Relaxed surfaces of ZnSGaAs (Pmm2)

Miller indices refer to the conventional cell with roughly a = 3.9 Å, b = 3.9 Å, c = 5.5 Å. A slab's termination, or an adsorbate's site, needn't be the most stable one. Unless it was free, the lattice is the bulk crystal's, which may come from another functional.

A (100) slab (4 As, 4 Ga, 4 S and 4 Zn atoms), relaxed in r2SCAN+rVV10 with the first 8 atoms held:
16
Lattice="3.909 0 0 0 5.425 0 0 0 27.6805" pbc="T T F"
S 1.955 1.319 10.896
Zn 0 5.369 10.896
Ga 1.955 2.686 12.859
As 0 4.026 12.859
S 1.955 1.319 14.822
Zn 0 5.369 14.822
Ga 1.955 2.686 16.785
As 0 4.026 16.785
S 1.955 1.448 6.938
Zn 0 0.333 7.349
Ga 1.955 2.677 8.897
As 0 4.017 8.908
S 1.955 1.268 18.688
Zn 0 5.24 18.893
Ga 1.955 2.998 20.271
As 0 4.082 21.07

A (100) slab (8 As, 8 Ga, 8 S and 8 Zn atoms), relaxed in r2SCAN+rVV10:
32
Lattice="3.909 0 0 0 10.8499 0 0 0 29.6434" pbc="T T F"
As 0 4.131 6.551
Ga 1.955 3.123 7.364
Zn 0 5.397 8.717
S 1.955 6.688 8.886
S 1.955 1.342 8.951
Zn 0 0.17 9.303
As 0 4.026 10.782
Ga 1.955 7.923 10.756
As 0 9.305 10.862
Ga 1.955 2.719 11.07
Zn 0 5.302 12.806
S 1.955 6.678 12.841
Zn 0 10.674 12.838
S 1.955 1.22 12.891
As 0 3.966 14.796
Ga 1.955 8.037 14.777
As 0 9.391 14.847
Ga 1.955 2.612 14.866
S 1.955 1.253 16.802
Zn 0 5.249 16.805
S 1.955 6.645 16.753
Zn 0 10.727 16.838
Ga 1.955 8.144 18.573
As 0 3.88 18.781
Ga 1.955 2.498 18.887
As 0 9.451 18.861
Zn 0 5.595 20.34
S 1.955 6.767 20.692
S 1.955 1.263 20.757
Zn 0 10.822 20.927
Ga 1.955 8.548 22.279
As 0 9.556 23.092

A (100) slab (6 As, 6 Ga, 6 S and 6 Zn atoms), relaxed in r2SCAN+rVV10 with the first 8 atoms held:
24
Lattice="3.909 0 0 0 5.425 0 0 0 35.5321" pbc="T T F"
S 1.955 1.319 14.822
Zn 0 5.369 14.822
Ga 1.955 2.686 16.785
As 0 4.026 16.785
S 1.955 1.319 18.748
Zn 0 5.369 18.748
Ga 1.955 2.686 20.71
As 0 4.026 20.71
S 1.955 1.441 6.916
Zn 0 0.323 7.312
Ga 1.955 2.667 8.878
As 0 4.007 8.87
Zn 0 5.36 10.849
S 1.955 1.321 10.878
Ga 1.955 2.694 12.843
As 0 4.046 12.837
S 1.955 1.288 22.651
Zn 0 5.322 22.718
Ga 1.955 2.66 24.587
As 0 4.027 24.723
S 1.955 1.265 26.541
Zn 0 5.262 26.819
Ga 1.955 2.991 28.13
As 0 4.055 28.962
